Relaxed structures: F-43m InP(110) on Immm CsS(101)

3 cells of InP(110) on 2 of CsS(101), with [1-1-2] along [010]; the film is strained by +1.7% and +0.7% in the plane and −0.8% along its normal. The learned potential PET-MAD placed the film on the substrate, for up to three pairs of terminations. DFT then relaxed up to 6 Å on each side of the interface, with the rest of the substrate held and the rest of the film rigid, and the same atoms of each slab alone.

The interface (20 Cs, 33 In, 33 P and 20 S atoms), relaxed in r2SCAN+rVV10:
106
Lattice="4.2618 5.9651 0 -8.349 5.9651 0 0 0 56" pbc="T T F"
Cs -6.675 4.771 6.814
Cs -0.369 4.771 6.814
S 1.467 2.15 7.933
S -3.601 3.867 7.918
S 2.705 3.867 7.918
S -0.577 8.115 7.933
Cs -1.696 1.216 9.086
Cs -3.74 7.181 9.086
Cs -4.605 3.295 11.181
Cs 1.7 3.295 11.181
S -1.478 2.35 12.364
S -4.746 6.602 12.364
S 1.559 6.602 12.364
S -3.522 8.315 12.364
Cs -7.921 5.659 13.54
Cs -1.615 5.659 13.54
Cs -2.521 1.801 15.633
Cs -4.564 7.766 15.633
S 0.61 0.858 16.808
S -2.658 5.11 16.808
S 3.648 5.11 16.808
S -1.434 6.823 16.808
Cs -5.832 4.167 17.983
Cs 0.473 4.167 17.983
Cs -0.432 0.309 20.076
Cs -2.476 6.274 20.076
S -0.569 3.618 21.252
S -5.651 5.331 21.252
S 0.655 5.331 21.252
S -2.613 9.583 21.252
Cs -3.701 2.645 21.806
Cs -5.717 8.602 21.828
Cs -0.288 4.504 24.724
S -0.147 7.867 24.911
Cs -2.203 10.483 24.85
S -6.225 8.008 24.999
Cs 3.059 6.789 25.286
S -5.534 9.562 26.222
S -3.335 3.092 26.278
Cs -3.36 6.798 26.488
P -0.548 5.439 28.136
P 0.566 1.319 28.233
P -2.083 9.361 28.3
In 1.363 3.731 28.456
In 0.031 7.936 28.5
In -5.96 5.759 28.962
In -1.851 4.945 30.287
In -0.688 0.919 30.406
P -2.675 2.507 30.429
P 2.864 4.405 30.414
P -4.018 6.397 30.425
In -3.41 8.894 30.414
P 0.772 1.424 32.467
In 1.472 3.907 32.493
P -0.581 5.445 32.465
In -5.489 5.891 32.513
In 0.144 7.917 32.475
P -1.957 9.389 32.472
In -0.631 0.938 34.543
P -2.705 2.442 34.542
P 2.92 4.43 34.542
In -1.993 4.914 34.543
P -4.067 6.418 34.542
In -3.356 8.891 34.543
P 0.789 1.447 36.607
In 1.5 3.92 36.608
P -0.574 5.424 36.607
In -5.487 5.908 36.608
In 0.138 7.897 36.608
P -1.936 9.401 36.607
In -0.631 0.938 38.673
P -2.705 2.442 38.672
P 2.92 4.43 38.672
In -1.993 4.914 38.673
P -4.067 6.418 38.672
In -3.356 8.891 38.673
P 0.789 1.447 40.737
In 1.5 3.92 40.738
P -0.574 5.424 40.737
In -5.487 5.908 40.738
In 0.138 7.897 40.738
P -1.936 9.401 40.737
In -0.631 0.938 42.803
P -2.705 2.442 42.802
P 2.92 4.43 42.802
In -1.993 4.914 42.803
P -4.067 6.418 42.802
In -3.356 8.891 42.803
In 1.483 3.912 44.832
In -5.504 5.901 44.832
In 0.121 7.889 44.832
P 0.762 1.436 44.889
P -0.6 5.413 44.889
P -1.963 9.39 44.889
P -2.705 2.437 46.914
P 2.919 4.425 46.914
P -4.068 6.413 46.914
In -0.642 0.929 47.004
In -2.004 4.906 47.004
In -3.367 8.883 47.004
In 1.111 3.774 48.542
In -5.875 5.763 48.542
In -0.251 7.751 48.542
P 0.638 1.387 49.192
P -0.725 5.364 49.192
P -2.087 9.34 49.192

The strained slab of F-43m InP(110) alone (33 In and 33 P atoms), relaxed in r2SCAN+rVV10:
66
Lattice="4.2618 5.9651 0 -8.349 5.9651 0 0 0 34.56" pbc="T T F"
P 0.619 1.387 6.751
P -0.743 5.364 6.751
P -2.106 9.34 6.751
In 1.098 3.774 7.405
In -5.888 5.762 7.405
In -0.264 7.751 7.405
In -0.641 0.935 8.938
In -2.004 4.912 8.938
In -3.366 8.888 8.938
P -2.713 2.44 9.038
P 2.911 4.429 9.038
P -4.076 6.417 9.038
P 0.753 1.434 11.064
In 1.477 3.909 11.113
P -0.609 5.411 11.064
In -5.51 5.898 11.113
In 0.114 7.886 11.113
P -1.972 9.387 11.064
In -0.639 0.935 13.151
P -2.713 2.439 13.15
P 2.911 4.428 13.15
In -2.002 4.912 13.151
P -4.076 6.416 13.15
In -3.364 8.889 13.151
P 0.78 1.445 15.215
In 1.491 3.918 15.216
P -0.582 5.422 15.215
In -5.495 5.906 15.216
In 0.129 7.895 15.216
P -1.945 9.399 15.215
In -0.639 0.935 17.281
P -2.713 2.439 17.28
P 2.911 4.428 17.28
In -2.002 4.912 17.281
P -4.076 6.416 17.28
In -3.364 8.889 17.281
P 0.78 1.445 19.345
In 1.491 3.918 19.346
P -0.582 5.422 19.345
In -5.495 5.906 19.346
In 0.129 7.895 19.346
P -1.945 9.399 19.345
In -0.639 0.935 21.411
P -2.713 2.439 21.41
P 2.911 4.428 21.41
In -2.002 4.912 21.411
P -4.076 6.416 21.41
In -3.364 8.889 21.411
In 1.474 3.91 23.44
In -5.512 5.898 23.44
In 0.112 7.887 23.44
P 0.753 1.434 23.497
P -0.609 5.411 23.497
P -1.971 9.387 23.497
P -2.714 2.434 25.522
P 2.91 4.423 25.522
P -4.076 6.411 25.522
In -0.65 0.927 25.612
In -2.013 4.904 25.612
In -3.375 8.881 25.612
In 1.103 3.772 27.15
In -5.884 5.761 27.15
In -0.26 7.749 27.15
P 0.629 1.385 27.8
P -0.733 5.361 27.8
P -2.096 9.338 27.8
